Relaxed point defects in TaPd (P4/nmm)

Each is one defect in a periodic cell, named by the atoms that it adds and removes. Nearby atoms may have rearranged, and its site needn't be the most stable one. Unless it was free, the lattice is the bulk crystal's, which may come from another functional.

One interstitial He atom (HePd32Ta32), relaxed in r2SCAN with the lattice free:
65
Lattice="-6.5854 -6.5854 -6.0914 -6.5854 -6.5854 6.0914 -6.5854 6.5854 6.0914" pbc="T T T"
He -5.76 -4.129 -3.051
Pd -9.041 -5.774 -2.231
Pd -9.041 -2.483 -2.231
Ta -10.703 -7.417 -0.892
Ta -10.699 -4.129 -0.889
Ta -7.433 -4.129 -0.82
Ta -12.345 -9.041 0.81
Ta -12.345 0.784 0.81
Ta -9.034 0.794 0.85
Ta -2.486 0.794 0.85
Ta -12.345 -5.775 0.879
Ta -9.057 -5.771 0.882
Ta -12.345 -2.483 0.879
Ta -9.057 -2.486 0.882
Ta -5.76 -2.475 0.895
Ta -5.76 0.82 0.884
Pd -14.177 -10.714 2.159
Pd -13.991 -7.433 2.221
Pd -10.7 -7.433 2.221
Pd -13.985 -4.129 2.248
Pd -10.705 -4.129 2.248
Pd -13.991 -0.825 2.221
Pd -10.7 -0.825 2.221
Pd -7.412 -0.832 2.247
Pd -4.107 -0.832 2.247
Pd -7.408 -4.129 2.253
Pd -15.634 -5.781 3.834
Pd -12.345 -5.787 3.838
Pd -9.056 -5.781 3.834
Pd -15.634 -2.476 3.834
Pd -12.345 -2.47 3.838
Pd -9.056 -2.476 3.834
Pd -5.76 -2.481 3.828
Pd -5.76 0.817 3.834
Pd -5.76 4.097 3.834
Pd -12.345 -8.882 3.922
Pd -12.345 0.625 3.922
Pd -9.064 0.811 3.86
Pd -9.064 4.102 3.86
Ta -17.288 -7.425 5.199
Ta -14.008 -7.403 5.232
Ta -10.682 -7.403 5.232
Ta -17.277 -4.129 5.186
Ta -13.983 -4.129 5.198
Ta -10.708 -4.129 5.198
Ta -7.414 -4.129 5.186
Ta -14.008 -0.854 5.232
Ta -10.682 -0.854 5.232
Ta -7.402 -0.832 5.199
Ta -7.406 2.457 5.202
Ta -10.672 2.457 5.271
Ta -15.62 -2.466 6.941
Ta -9.071 -2.466 6.941
Ta -12.345 -2.491 6.975
Ta -12.345 0.803 6.986
Ta -9.049 0.814 6.973
Ta -9.049 4.099 6.973
Pd -17.099 -4.129 8.251
Pd -14.004 -4.129 8.335
Pd -10.687 -4.129 8.335
Pd -13.998 -0.84 8.339
Pd -10.693 -0.84 8.339
Pd -10.698 2.457 8.344
Pd -12.345 0.809 9.92
Ta -13.988 -0.84 11.291
